Relaxed surfaces of ScRh4Si2 (Pnma)

Miller indices refer to the conventional cell with roughly a = 11.0 Å, b = 4.0 Å, c = 8.8 Å. A slab's termination, or an adsorbate's site, needn't be the most stable one. Unless it was free, the lattice is the bulk crystal's, which may come from another functional.

A (001) slab (32 Rh, 8 Sc and 16 Si atoms), relaxed in r2SCAN:
56
Lattice="4.0304 0 0 0 11.0057 0 0 0 32.4683" pbc="T T F"
Rh 3.023 1.828 7.712
Si 3.023 4.104 8.131
Si 1.008 0.678 8.368
Rh 1.008 5.566 8.51
Sc 3.023 7.313 8.785
Rh 3.023 10.308 8.86
Rh 1.008 3.04 9.181
Rh 1.008 8.439 10.049
Rh 3.023 4.85 10.342
Sc 3.023 1.931 10.468
Rh 1.008 0.027 10.732
Si 1.008 6.179 10.792
Si 3.023 9.504 10.973
Rh 3.023 7.273 11.756
Rh 1.008 3.777 11.893
Si 1.008 1.513 12.546
Rh 3.023 10.972 12.804
Si 3.023 4.839 12.879
Sc 1.008 9.076 13.048
Rh 1.008 6.176 13.335
Rh 3.023 2.546 13.547
Rh 3.023 8.076 14.489
Rh 1.008 0.675 14.698
Sc 1.008 3.561 14.955
Rh 3.023 5.488 15.218
Si 3.023 10.358 15.172
Si 1.008 7.035 15.473
Rh 1.008 9.284 16.156
Rh 3.023 1.722 16.312
Si 3.023 3.97 16.995
Si 1.008 0.648 17.297
Rh 1.008 5.518 17.251
Sc 3.023 7.444 17.513
Rh 3.023 10.33 17.77
Rh 1.008 2.93 17.979
Rh 1.008 8.459 18.921
Rh 3.023 4.829 19.133
Sc 3.023 1.929 19.42
Si 1.008 6.166 19.59
Rh 1.008 0.033 19.664
Si 3.023 9.493 19.923
Rh 3.023 7.229 20.575
Rh 1.008 3.732 20.712
Si 1.008 1.501 21.495
Si 3.023 4.827 21.677
Rh 3.023 10.979 21.736
Sc 1.008 9.074 22
Rh 1.008 6.156 22.126
Rh 3.023 2.567 22.419
Rh 3.023 7.966 23.287
Rh 1.008 0.698 23.609
Sc 1.008 3.693 23.683
Rh 3.023 5.44 23.958
Si 3.023 10.328 24.101
Si 1.008 6.902 24.337
Rh 1.008 9.178 24.757

A (001) slab (32 Rh, 8 Sc and 16 Si atoms), relaxed in r2SCAN:
56
Lattice="4.0304 0 0 0 11.0057 0 0 0 31.7128" pbc="T T F"
Rh 3.023 8.097 7.585
Rh 1.008 0.556 7.816
Sc 1.008 3.303 8.141
Si 1.008 6.903 8.134
Rh 3.023 5.425 8.197
Si 3.023 10.332 8.279
Rh 1.008 9.133 9.198
Rh 3.023 1.787 9.305
Si 3.023 4.024 10.018
Si 1.008 0.637 10.19
Rh 1.008 5.531 10.188
Sc 3.023 7.45 10.314
Rh 3.023 10.36 10.735
Rh 1.008 2.926 10.985
Rh 1.008 8.477 11.897
Rh 3.023 4.882 12.135
Sc 3.023 1.99 12.413
Si 1.008 6.206 12.548
Rh 1.008 0.08 12.591
Si 3.023 9.499 12.875
Rh 3.023 7.268 13.56
Rh 1.008 3.809 13.735
Si 1.008 1.556 14.413
Rh 3.023 0.015 14.655
Si 3.023 4.886 14.701
Sc 1.008 9.121 14.91
Rh 1.008 6.216 15.161
Rh 3.023 2.604 15.405
Rh 3.023 8.107 16.308
Rh 1.008 0.713 16.552
Sc 1.008 3.618 16.803
Si 3.023 10.389 17.011
Rh 3.023 5.518 17.058
Si 1.008 7.059 17.3
Rh 1.008 9.312 17.978
Rh 3.023 1.765 18.153
Si 3.023 3.996 18.837
Rh 1.008 5.583 19.122
Si 1.008 0.704 19.165
Sc 3.023 7.493 19.3
Rh 3.023 10.385 19.578
Rh 1.008 2.974 19.815
Rh 1.008 8.429 20.728
Rh 3.023 4.857 20.977
Sc 3.023 1.947 21.398
Rh 1.008 0.028 21.524
Si 1.008 6.14 21.523
Si 3.023 9.527 21.695
Rh 3.023 7.29 22.408
Rh 1.008 3.63 22.515
Si 3.023 4.829 23.433
Rh 3.023 10.928 23.516
Si 1.008 1.4 23.579
Sc 1.008 8.806 23.572
Rh 1.008 6.059 23.897
Rh 3.023 2.594 24.128

A (410) slab (80 Rh, 20 Sc and 40 Si atoms), relaxed in r2SCAN:
140
Lattice="8.8678 0 0 0 19.5201 0 0 0 25.3617" pbc="T T F"
Si 0.964 4.625 7.588
Si 3.469 14.385 7.588
Rh 1.729 2.364 7.781
Rh 1.211 7.048 7.839
Rh 2.705 12.124 7.781
Rh 3.223 16.808 7.839
Rh 4.394 9.709 7.975
Rh 0.04 19.469 7.975
Sc 3.429 0.24 8.134
Sc 1.005 10 8.134
Si 5.603 4.887 8.207
Rh 3.154 5.012 8.242
Rh 5.87 7.263 8.197
Si 3.506 7.475 8.219
Si 7.698 14.647 8.207
Rh 1.28 14.772 8.242
Rh 7.432 17.023 8.197
Si 0.928 17.235 8.219
Sc 7.489 2.632 8.302
Sc 5.813 12.392 8.302
Rh 6.204 0.205 8.413
Rh 7.098 9.965 8.413
Rh 4.593 2.726 8.483
Rh 8.709 12.486 8.483
Rh 7.909 5.319 8.666
Si 8.075 7.837 8.724
Rh 5.393 15.079 8.666
Si 5.227 17.597 8.724
Si 0.829 1.242 9.671
Si 3.605 11.002 9.671
Rh 1.165 3.774 9.916
Rh 3.269 13.534 9.916
Rh 2.589 8.744 9.962
Rh 1.845 18.504 9.962
Si 5.566 1.567 10.299
Rh 4.401 6.39 10.282
Sc 1.304 6.506 10.322
Si 7.735 11.327 10.299
Rh 0.033 16.15 10.282
Sc 3.129 16.266 10.322
Si 3.509 4.069 10.422
Rh 6.025 4.052 10.441
Sc 5.683 9.095 10.414
Si 0.925 13.83 10.422
Rh 7.276 13.813 10.441
Sc 7.619 18.855 10.414
Rh 2.955 1.64 10.491
Rh 1.479 11.4 10.491
Rh 8.804 9.109 10.656
Rh 4.497 18.869 10.656
Rh 7.136 6.798 10.776
Rh 6.166 16.558 10.776
Rh 7.922 2.071 10.964
Rh 5.38 11.831 10.964
Si 8.166 4.584 11.071
Si 5.135 14.344 11.071
Si 3.633 7.669 12.027
Si 0.801 17.429 12.027
Rh 1.04 0.369 12.122
Rh 3.394 10.129 12.122
Rh 2.668 5.343 12.276
Rh 1.765 15.103 12.276
Rh 4.395 3.029 12.438
Rh 0.038 12.789 12.438
Rh 5.94 0.755 12.563
Sc 1.276 3.112 12.603
Rh 7.361 10.515 12.563
Sc 3.158 12.872 12.603
Si 3.381 0.755 12.7
Si 7.815 8.1 12.662
Si 1.053 10.515 12.7
Si 5.487 17.861 12.662
Sc 5.71 5.744 12.759
Rh 1.507 8.1 12.799
Sc 7.591 15.504 12.759
Rh 2.927 17.86 12.799
Rh 8.829 5.827 12.924
Rh 4.472 15.587 12.924
Rh 7.102 3.512 13.086
Rh 6.199 13.272 13.086
Rh 5.474 8.486 13.24
Rh 7.828 18.246 13.24
Si 8.067 1.187 13.335
Si 5.235 10.947 13.335
Si 3.733 4.272 14.291
Si 0.701 14.032 14.291
Rh 3.488 6.784 14.398
Rh 0.946 16.544 14.398
Rh 2.702 2.058 14.586
Rh 1.732 11.818 14.586
Rh 0.064 9.507 14.706
Rh 4.37 19.267 14.706
Rh 1.591 4.803 14.921
Si 7.943 4.786 14.939
Rh 7.389 7.215 14.871
Sc 3.185 9.52 14.947
Si 5.359 14.546 14.939
Rh 2.842 14.563 14.921
Rh 5.913 16.975 14.871
Sc 1.249 19.28 14.947
Sc 5.738 2.35 15.04
Sc 7.563 12.11 15.04
Rh 8.835 2.466 15.079
Si 1.132 7.289 15.063
Rh 4.467 12.226 15.079
Si 3.302 17.049 15.063
Rh 7.022 0.112 15.4
Rh 5.599 5.081 15.446
Rh 6.279 9.872 15.4
Rh 7.703 14.841 15.446
Si 5.263 7.613 15.69
Si 8.039 17.373 15.69
Si 3.641 1.018 16.638
Si 0.793 10.778 16.638
Rh 3.475 3.536 16.695
Rh 0.959 13.296 16.695
Rh 0.159 6.13 16.878
Rh 1.77 8.65 16.948
Rh 4.275 15.89 16.878
Rh 2.664 18.41 16.948
Si 7.94 1.381 17.143
Rh 7.588 3.844 17.12
Sc 3.055 6.223 17.06
Si 5.362 11.141 17.143
Rh 5.714 13.604 17.12
Sc 1.379 15.983 17.06
Rh 1.436 1.592 17.165
Si 1.17 3.969 17.155
Sc 7.863 8.616 17.228
Rh 2.998 11.352 17.165
Si 3.264 13.729 17.155
Sc 5.438 18.376 17.228
Rh 4.474 8.907 17.386
Rh 8.827 18.667 17.386
Rh 5.644 1.807 17.522
Rh 7.657 11.567 17.522
Rh 6.162 6.491 17.58
Rh 7.139 16.251 17.58
Si 5.398 4.231 17.774
Si 7.903 13.991 17.774

A (210) slab (64 Rh, 16 Sc and 32 Si atoms), relaxed in r2SCAN:
112
Lattice="8.8678 0 0 0 13.6419 0 0 0 27.4786" pbc="T T F"
Rh 4.329 0.918 7.69
Rh 0.105 7.739 7.69
Sc 0.87 1.273 7.784
Sc 3.564 8.094 7.784
Rh 7.019 1.277 7.961
Rh 6.282 8.098 7.961
Rh 3.269 5.226 8.313
Rh 1.165 12.047 8.313
Si 0.98 5.742 8.521
Si 3.454 12.563 8.521
Rh 7.537 5.304 8.593
Rh 5.765 12.125 8.593
Si 3.494 2.79 8.701
Si 0.94 9.611 8.701
Si 5.368 6.17 8.838
Si 7.934 12.991 8.838
Si 7.678 3.087 9.238
Si 5.623 9.908 9.238
Rh 1.303 3.393 9.296
Rh 3.131 10.214 9.296
Rh 5.401 3.781 9.608
Rh 7.9 10.602 9.608
Rh 2.502 0.671 9.769
Rh 1.931 7.492 9.769
Sc 5.581 1.052 10.067
Sc 7.72 7.873 10.067
Rh 8.743 1.183 10.29
Rh 4.559 8.004 10.29
Sc 3.228 5.45 10.827
Sc 1.206 12.271 10.827
Rh 0.105 5.323 10.854
Rh 4.329 12.144 10.854
Rh 6.209 5.846 11.152
Rh 7.093 12.667 11.152
Rh 3.338 2.681 11.3
Rh 1.096 9.502 11.3
Si 1.013 3.202 11.733
Rh 7.362 3.152 11.675
Si 3.421 10.023 11.733
Rh 5.939 9.973 11.675
Si 3.593 0.288 12.071
Si 5.209 3.842 12.133
Si 0.841 7.109 12.071
Si 8.093 10.663 12.133
Si 7.765 0.873 12.514
Si 5.536 7.694 12.514
Rh 1.462 0.934 12.57
Rh 2.971 7.755 12.57
Rh 5.443 1.457 12.902
Rh 7.858 8.278 12.902
Rh 1.816 5.019 13.073
Rh 2.618 11.839 13.073
Sc 7.634 5.536 13.397
Sc 5.668 12.357 13.397
Rh 4.525 5.645 13.497
Rh 8.777 12.466 13.497
Rh 0.091 2.91 13.981
Rh 4.343 9.731 13.981
Sc 3.2 3.019 14.081
Sc 1.234 9.84 14.081
Rh 6.25 3.537 14.406
Rh 7.052 10.358 14.406
Rh 3.424 0.278 14.577
Rh 1.009 7.099 14.577
Rh 7.405 0.8 14.908
Rh 5.896 7.621 14.908
Si 1.102 0.861 14.965
Si 3.332 7.682 14.965
Si 0.775 4.714 15.345
Si 3.659 11.535 15.345
Si 5.275 1.447 15.408
Si 8.027 8.268 15.408
Si 5.447 5.353 15.745
Si 7.855 12.174 15.745
Rh 2.928 5.403 15.803
Rh 1.505 12.224 15.803
Rh 7.772 5.874 16.179
Rh 5.53 12.695 16.179
Rh 1.775 2.71 16.327
Rh 2.659 9.531 16.327
Rh 4.539 3.232 16.624
Rh 8.763 10.053 16.624
Sc 7.662 3.105 16.652
Sc 5.639 9.926 16.652
Rh 0.125 0.552 17.189
Rh 4.309 7.373 17.189
Sc 3.286 0.682 17.412
Sc 1.147 7.503 17.412
Rh 6.365 1.064 17.71
Rh 6.936 7.885 17.71
Rh 0.967 4.774 17.871
Rh 3.467 11.595 17.871
Rh 5.737 5.162 18.183
Si 3.244 5.469 18.241
Rh 7.565 11.983 18.183
Si 1.189 12.29 18.241
Si 0.934 2.385 18.641
Si 3.5 9.206 18.641
Si 7.928 5.765 18.778
Si 5.374 12.586 18.778
Rh 3.103 3.252 18.886
Rh 1.331 10.073 18.886
Si 5.413 2.814 18.957
Si 7.888 9.635 18.957
Rh 7.703 3.33 19.166
Rh 5.598 10.151 19.166
Rh 1.848 0.457 19.518
Rh 2.585 7.278 19.518
Sc 7.998 0.461 19.695
Sc 5.304 7.282 19.695
Rh 4.539 0.817 19.789
Rh 8.763 7.638 19.789

A (102) slab (48 Rh, 12 Sc and 24 Si atoms), relaxed in r2SCAN:
84
Lattice="4.0304 0 0 0 23.7306 0 0 0 27.5566" pbc="T T F"
Sc 1.008 22.741 7.815
Rh 1.008 1.641 8.135
Sc 3.023 8.923 8.291
Rh 1.008 7.225 8.614
Rh 1.008 17.147 8.564
Si 3.023 5.668 8.789
Rh 1.008 13.111 8.802
Si 3.023 18.431 8.838
Rh 1.008 19.896 8.805
Si 3.023 0.72 8.995
Rh 1.008 10.441 9.012
Si 3.023 11.823 9.133
Rh 3.023 3.339 9.197
Rh 3.023 22.056 9.25
Si 1.008 15.196 9.809
Rh 1.008 5.072 10.105
Rh 1.008 -0.001 10.351
Si 1.008 2.669 10.383
Rh 3.023 16.522 10.424
Si 1.008 8.63 10.531
Si 1.008 21.367 10.516
Rh 3.023 7.216 10.552
Rh 3.023 13.865 10.627
Rh 3.023 19.864 10.823
Rh 3.023 10.023 10.96
Sc 1.008 17.994 11.267
Rh 3.023 1.58 11.374
Sc 1.008 12.168 11.366
Sc 3.023 4.601 11.818
Rh 1.008 15.23 12.136
Sc 3.023 22.535 12.276
Rh 1.008 6.833 12.384
Rh 1.008 20.636 12.721
Rh 1.008 2.946 12.819
Rh 1.008 9.616 12.844
Si 3.023 8.222 12.9
Si 3.023 14.162 13.013
Si 3.023 19.13 13.064
Rh 1.008 0.284 13.179
Rh 3.023 11.812 13.157
Rh 3.023 16.814 13.215
Si 3.023 1.618 13.674
Si 1.008 5.01 13.882
Rh 1.008 13.544 14.342
Rh 3.023 6.343 14.377
Rh 1.008 18.546 14.4
Si 1.008 11.228 14.493
Si 1.008 16.196 14.543
Rh 3.023 3.682 14.738
Rh 3.023 20.742 14.712
Si 1.008 22.136 14.656
Rh 3.023 9.722 14.835
Rh 3.023 23.525 15.173
Sc 1.008 7.823 15.281
Rh 3.023 15.128 15.421
Sc 1.008 2.026 15.739
Rh 1.008 5.047 16.183
Sc 3.023 18.19 16.191
Sc 3.023 12.364 16.29
Rh 1.008 20.335 16.597
Rh 1.008 10.494 16.733
Rh 1.008 16.493 16.929
Si 3.023 8.991 17.041
Si 3.023 21.728 17.026
Rh 1.008 23.142 17.004
Rh 1.008 13.836 17.133
Si 3.023 3.958 17.174
Rh 3.023 6.628 17.206
Rh 3.023 1.555 17.452
Si 3.023 15.162 17.748
Rh 1.008 8.302 18.307
Rh 1.008 3.289 18.36
Si 1.008 18.535 18.423
Rh 3.023 19.917 18.544
Si 1.008 5.907 18.561
Si 1.008 11.927 18.719
Si 1.008 0.96 18.767
Rh 3.023 10.463 18.752
Rh 3.023 17.247 18.754
Rh 3.023 23.133 18.943
Rh 3.023 13.211 18.992
Sc 1.008 21.435 19.266
Rh 3.023 4.987 19.422
Sc 3.023 7.617 19.742

A (010) slab (48 Rh, 12 Sc and 24 Si atoms), relaxed in r2SCAN:
84
Lattice="8.8678 0 0 0 11.0057 0 0 0 24.976" pbc="T T F"
Si 8.147 1.493 7.395
Si 5.155 6.996 7.395
Rh 1.147 0.059 7.511
Si 3.499 0.61 7.498
Rh 2.63 2.793 7.457
Sc 5.735 3.574 7.464
Rh 8.808 3.768 7.542
Rh 3.287 5.562 7.511
Si 0.934 6.113 7.498
Rh 1.804 8.296 7.457
Sc 7.566 9.076 7.464
Rh 4.493 9.27 7.542
Rh 5.949 0.683 7.602
Rh 7.353 6.186 7.602
Si 3.552 3.985 9.343
Si 0.882 9.488 9.343
Sc 1.291 1.949 9.408
Rh 7.104 2.507 9.419
Rh 5.421 5.413 9.443
Sc 3.143 7.451 9.408
Rh 6.197 8.01 9.419
Rh 7.88 10.916 9.443
Rh 4.388 1.813 9.494
Si 7.799 4.773 9.484
Rh 0.046 7.316 9.494
Si 5.502 10.276 9.484
Rh 1.451 4.916 9.602
Rh 2.983 10.419 9.602
Rh 1.041 0.047 11.496
Rh 5.94 0.648 11.455
Si 3.386 0.729 11.533
Si 8.083 1.486 11.48
Rh 2.654 2.984 11.471
Sc 5.665 3.556 11.469
Rh 8.763 3.715 11.496
Rh 3.393 5.55 11.496
Si 1.048 6.232 11.533
Rh 7.362 6.151 11.455
Si 5.218 6.988 11.48
Rh 1.779 8.487 11.471
Sc 7.637 9.059 11.469
Rh 4.539 9.218 11.496
Si 7.82 4.773 13.443
Si 5.482 10.276 13.443
Rh 4.329 1.788 13.48
Sc 1.231 1.946 13.507
Rh 7.088 2.519 13.505
Si 3.65 4.017 13.496
Rh 1.506 4.855 13.521
Rh 5.475 5.456 13.48
Rh 0.105 7.29 13.48
Sc 3.203 7.449 13.507
Rh 6.213 8.022 13.505
Si 0.784 9.52 13.496
Rh 2.928 10.358 13.521
Rh 7.827 10.959 13.48
Rh 5.885 0.587 15.374
Rh 7.416 6.089 15.374
Rh 0.987 0.09 15.533
Si 3.365 0.73 15.492
Rh 8.822 3.689 15.482
Rh 3.447 5.593 15.533
Si 1.069 6.233 15.492
Rh 4.479 9.192 15.482
Si 7.986 1.517 15.633
Rh 2.671 2.996 15.557
Sc 5.725 3.554 15.568
Si 5.316 7.02 15.633
Rh 1.763 8.499 15.557
Sc 7.577 9.057 15.568
Rh 4.374 1.735 17.434
Rh 1.515 4.82 17.374
Rh 0.06 7.238 17.434
Rh 2.919 10.323 17.374
Sc 1.301 1.929 17.512
Rh 7.064 2.71 17.519
Si 7.933 4.893 17.478
Rh 5.581 5.444 17.465
Sc 3.132 7.432 17.512
Rh 6.238 8.213 17.519
Si 5.368 10.396 17.478
Rh 7.721 10.947 17.465
Si 3.713 4.01 17.581
Si 0.721 9.513 17.581

A (110) slab (48 Rh, 12 Sc and 24 Si atoms), relaxed in r2SCAN:
84
Lattice="8.8678 0 0 0 11.7205 0 0 0 26.2385" pbc="T T F"
Rh 1.119 10.937 7.7
Si 3.384 11.581 7.883
Si 7.916 0.313 7.957
Rh 5.694 11.168 7.958
Rh 0.091 6.592 8.23
Sc 3.461 6.971 8.199
Rh 6.208 7.03 8.345
Rh 2.545 1.866 8.566
Sc 5.718 2.39 8.742
Si 0.933 8.709 8.653
Rh 8.729 2.355 8.779
Si 5.597 9.129 9.087
Rh 3.123 9.473 9.118
Rh 7.869 9.908 9.282
Rh 3.281 4.284 9.45
Si 0.946 4.756 9.438
Rh 7.395 4.578 9.676
Si 5.27 5.472 9.766
Sc 1.181 0.208 10.025
Rh 4.301 0.06 10.124
Rh 7.001 0.583 10.203
Rh 1.907 6.851 10.269
Sc 7.725 7.383 10.404
Rh 4.518 7.596 10.627
Si 3.548 2.134 10.738
Si 7.786 2.665 10.999
Rh 1.419 2.877 11.135
Rh 5.438 3.39 11.24
Rh 1.073 9.256 11.164
Rh 5.889 9.89 11.421
Si 3.356 9.995 11.503
Si 8.074 10.608 11.668
Rh 0.086 5.138 11.855
Sc 3.228 5.267 11.904
Rh 6.232 5.81 12.071
Rh 2.628 0.424 12.314
Sc 5.658 0.947 12.509
Rh 8.738 1.006 12.505
Si 0.846 7.185 12.56
Si 5.494 7.918 12.831
Rh 2.97 8.01 12.899
Rh 7.836 8.516 13.026
Rh 3.402 2.828 13.213
Rh 7.404 3.334 13.339
Si 1.06 3.425 13.408
Si 5.28 4.159 13.678
Rh 4.304 10.338 13.733
Sc 1.224 10.397 13.73
Rh 7.062 10.92 13.924
Rh 1.798 5.534 14.167
Sc 7.661 6.077 14.334
Rh 4.52 6.206 14.384
Si 3.64 0.736 14.571
Si 7.79 1.349 14.735
Rh 1.455 1.453 14.818
Rh 1.004 7.954 14.998
Rh 5.507 2.088 15.074
Rh 5.853 8.467 15.103
Si 3.352 8.679 15.239
Si 7.981 9.209 15.5
Rh 0.084 3.748 15.611
Sc 3.292 3.961 15.834
Rh 6.341 4.493 15.969
Rh 2.567 10.761 16.036
Rh 8.735 11.284 16.114
Sc 5.615 11.136 16.214
Si 0.836 5.872 16.472
Rh 2.961 6.766 16.562
Si 5.38 6.587 16.801
Rh 7.715 7.059 16.789
Rh 3.435 1.436 16.956
Rh 7.557 1.871 17.12
Si 1.164 2.215 17.151
Sc 1.284 8.954 17.497
Rh 4.295 8.989 17.46
Si 5.367 2.635 17.586
Rh 6.979 9.478 17.672
Rh 1.774 4.314 17.894
Sc 7.895 4.373 18.04
Rh 4.525 4.752 18.008
Rh 1.26 0.175 18.281
Si 3.482 11.031 18.282
Si 7.818 11.484 18.355
Rh 5.553 0.406 18.539

A (101) slab (32 Rh, 8 Sc and 16 Si atoms), relaxed in r2SCAN with the first 19 atoms held:
56
Lattice="4.0304 0 0 0 14.1337 0 0 0 27.97" pbc="T T F"
Si 1.008 0.946 12.123
Rh 3.023 10.522 12.193
Rh 1.008 8.317 12.478
Rh 1.008 12.504 12.743
Rh 1.008 5.542 12.873
Si 3.023 6.989 12.948
Sc 3.023 3.267 12.972
Rh 3.023 0.205 13.321
Si 1.008 10.321 13.615
Rh 1.008 1.929 14.355
Rh 3.023 8.961 14.383
Si 1.008 4.226 14.821
Rh 3.023 5.658 14.927
Sc 3.023 11.923 14.945
Sc 1.008 7.325 15.396
Rh 1.008 13.591 15.414
Si 3.023 0.889 15.52
Rh 3.023 3.186 15.986
Rh 1.008 10.288 15.958
Rh 3.023 3.236 7.607
Rh 1.008 10.537 7.643
Si 1.008 12.848 7.936
Rh 3.023 0.123 8.111
Sc 3.023 6.3 8.256
Si 3.023 9.383 8.317
Sc 1.008 1.783 8.622
Rh 1.008 8.006 8.559
Rh 1.008 4.78 9.03
Rh 3.023 11.788 9.097
Si 3.023 3.375 9.828
Rh 1.008 13.49 10.155
Sc 1.008 10.366 10.348
Si 1.008 6.701 10.522
Rh 3.023 8.163 10.547
Rh 3.023 1.176 10.7
Rh 3.023 5.373 10.966
Rh 1.008 3.178 11.224
Si 3.023 12.702 11.302
Si 3.023 8.926 16.691
Rh 1.008 4.916 17.018
Sc 1.008 1.783 17.445
Si 1.008 12.267 17.446
Rh 3.023 6.776 17.543
Rh 3.023 13.708 17.491
Rh 3.023 10.898 17.827
Rh 1.008 8.757 18.167
Si 3.023 4.086 18.271
Si 1.008 6.563 19.049
Rh 3.023 1.863 19.306
Rh 1.008 13.895 19.473
Rh 1.008 3.889 19.582
Rh 1.008 11.126 19.643
Sc 3.023 8.768 19.794
Si 3.023 12.556 19.808
Rh 3.023 5.805 20.045
Si 1.008 1.788 20.506

A (211) slab (64 Rh, 16 Sc and 32 Si atoms), relaxed in r2SCAN:
112
Lattice="9.7407 0 0 3.3353 13.2279 0 0 0 27.6333" pbc="T T F"
Rh 5.29 4.722 7.682
Rh 7.699 11.023 7.841
Si 3.647 3.137 8.104
Rh 5.665 8.865 8.072
Rh 7.738 3.461 8.175
Rh 5.46 1.716 8.538
Si 4.613 6.782 8.564
Sc 10.196 10.347 8.558
Rh 2.788 0.892 8.858
Si 7.745 9.011 9.01
Sc 0.895 3.114 9.104
Rh 2.901 5.165 9.127
Rh 9.52 7.508 9.055
Si 8.187 12.829 9.25
Si 7.744 1.406 9.283
Si 8.477 5.283 9.321
Sc 5.605 11.437 9.382
Rh 3.498 9.091 9.528
Rh 6.767 6.83 9.625
Rh 9.797 0.253 9.664
Sc 5.8 4.224 10
Si 1.902 7.381 10.057
Rh 10.565 12.397 10.127
Si 2.837 11.199 10.275
Rh 3.613 2.726 10.548
Rh 8.366 10.762 10.572
Rh 10.333 5.351 10.715
Rh 8.564 3.052 10.763
Rh 6.028 9.156 10.796
Rh 10.87 9.495 10.93
Si 1.782 1.066 11.018
Rh 4.163 6.812 10.96
Rh 6.052 1.456 11.134
Rh 7.075 13.098 11.407
Si 2.924 4.782 11.504
Sc 8.823 7.915 11.517
Rh 4.521 11.915 11.824
Rh 7.758 5.33 11.864
Sc 8.888 0.874 12.145
Rh 1.223 3.06 12.108
Si 6.156 7.025 12.061
Sc 3.865 9.321 12.338
Si 6.65 10.877 12.343
Si 9.409 12.521 12.296
Si 6.715 3.138 12.549
Rh 1.881 7.1 12.489
Rh 5.045 4.782 12.682
Rh 11.571 11.442 12.691
Sc 3.995 2.231 13.122
Si 9.873 5.402 13.091
Rh 9.034 10.292 13.202
Rh 1.858 0.669 13.501
Si 10.985 9.121 13.474
Rh 6.756 8.738 13.555
Rh 8.68 3.348 13.712
Rh 6.774 0.991 13.817
Rh 4.369 7.145 13.816
Rh 2.463 4.788 13.922
Rh 9.285 7.467 14.133
Rh 7.723 12.626 14.078
Si 3.493 12.243 14.159
Rh 5.444 11.072 14.431
Si 1.27 2.734 14.542
Sc 7.148 5.905 14.511
Rh 2.907 9.922 14.943
Rh 6.098 3.354 14.952
Rh 9.262 1.036 15.144
Si 4.428 4.998 15.084
Si 5.07 8.842 15.337
Si 7.828 10.487 15.29
Sc 10.613 12.043 15.296
Rh 9.92 5.076 15.525
Sc 2.255 7.262 15.488
Si 4.987 1.111 15.572
Rh 3.385 2.806 15.77
Rh 9.958 9.449 15.809
Sc 2.32 0.221 16.117
Si 8.219 3.354 16.129
Rh 7.403 8.265 16.227
Rh 5.091 6.68 16.499
Si 9.361 7.07 16.616
Rh 6.98 1.323 16.673
Rh 3.608 11.869 16.703
Rh 8.45 12.208 16.837
Rh 0.81 2.785 16.918
Rh 2.58 5.084 16.871
Rh 7.53 5.41 17.086
Rh 6.113 10.602 17.062
Si 11.642 10.164 17.359
Rh 3.914 8.967 17.506
Si 9.241 0.755 17.576
Sc 5.343 3.912 17.633
Rh 4.376 1.306 18.008
Rh 11.087 7.883 17.97
Rh 10.981 12.273 18.106
Si 2.666 2.853 18.312
Sc 8.873 9.927 18.251
Si 3.399 6.73 18.35
Si 6.291 8.535 18.383
Rh 8.242 2.971 18.506
Sc 10.248 5.022 18.529
Rh 1.623 0.628 18.578
Si 6.734 12.353 18.624
Rh 8.355 7.244 18.775
Si 6.53 1.354 19.07
Rh 5.683 6.42 19.095
Sc 4.282 11.016 19.075
Rh 3.406 4.675 19.458
Si 7.496 4.999 19.529
Rh 8.813 12.498 19.561
Rh 6.78 10.341 19.792
Rh 5.853 3.414 19.952

A (111) slab (48 Rh, 12 Sc and 24 Si atoms), relaxed in r2SCAN:
84
Lattice="9.7407 0 0 1.6677 11.6012 0 0 0 25.8432" pbc="T T F"
Si 9.408 4.83 7.795
Rh 5.647 10.696 7.885
Sc 8.958 0.288 8.104
Rh 1.792 3.965 8.311
Rh 5.329 6.598 8.536
Sc 4.217 1.946 8.605
Rh 10.172 6.86 8.585
Si 7.754 11.116 8.666
Si 4.617 8.806 8.886
Rh 8.935 2.872 8.99
Rh 9.493 9.599 9.101
Si 3.576 5.207 9.188
Rh 7.685 5.417 9.214
Rh 3.453 11.277 9.184
Si 1.251 1.927 9.406
Rh 6.723 1.48 9.704
Rh 2.87 7.433 9.774
Rh 6.777 9.108 9.895
Rh 5.41 3.994 10.016
Si 8.421 7.456 10.034
Si 1.862 9.756 10.137
Rh 4.359 0.027 10.414
Sc 0.931 5.273 10.445
Rh 9.217 0.43 10.567
Rh 2.899 2.991 10.706
Si 7.713 3.689 10.888
Sc 5.668 6.792 10.944
Rh 4.14 9.449 11.186
Rh 10.314 7.999 11.33
Si 5.029 2.07 11.445
Sc 8.772 10.694 11.413
Rh 9.908 2.783 11.649
Rh 3.57 5.354 11.756
Sc 2.23 0.641 11.907
Rh 8.453 5.714 11.941
Si 2.911 7.59 12.216
Si 6.131 9.916 12.215
Rh 7.357 1.821 12.418
Rh 7.767 8.267 12.438
Rh 1.869 10.133 12.583
Rh 6.039 4.277 12.678
Si 1.844 3.906 12.814
Si 9.299 0.732 13.029
Rh 5.104 0.361 13.166
Rh 1.201 6.106 13.26
Rh 3.786 2.818 13.425
Rh 5.044 7.973 13.405
Si 6.68 6.323 13.629
Si 9.9 8.65 13.627
Sc 8.913 3.997 13.937
Rh 4.358 10.526 13.903
Rh 9.241 10.885 14.088
Rh 1.235 1.856 14.194
Si 6.114 2.569 14.399
Sc 4.039 5.546 14.431
Rh 2.497 8.241 14.514
Rh 8.671 6.79 14.657
Sc 7.143 9.447 14.899
Si 3.43 0.949 14.955
Rh 8.244 1.647 15.138
Rh 1.926 4.208 15.276
Rh 6.784 4.611 15.429
Sc 2.139 10.967 15.398
Si 1.208 6.484 15.706
Rh 5.733 0.645 15.828
Si 4.39 8.784 15.809
Rh 6.033 7.131 15.949
Rh 4.42 3.159 16.139
Rh 9.941 8.806 16.069
Si 9.892 2.711 16.437
Rh 5.126 10.823 16.629
Rh 9.357 4.963 16.659
Rh 3.318 6.641 16.742
Si 9.235 11.032 16.655
Rh 2.208 1.766 16.854
Si 8.193 7.434 16.958
Sc 6.927 2.692 17.239
Si 5.057 5.124 17.177
Rh 2.638 9.38 17.258
Rh 7.482 9.642 17.307
Rh 9.351 0.673 17.532
Sc 2.185 4.35 17.74
Rh 7.163 5.544 17.958
Si 3.403 11.409 18.048
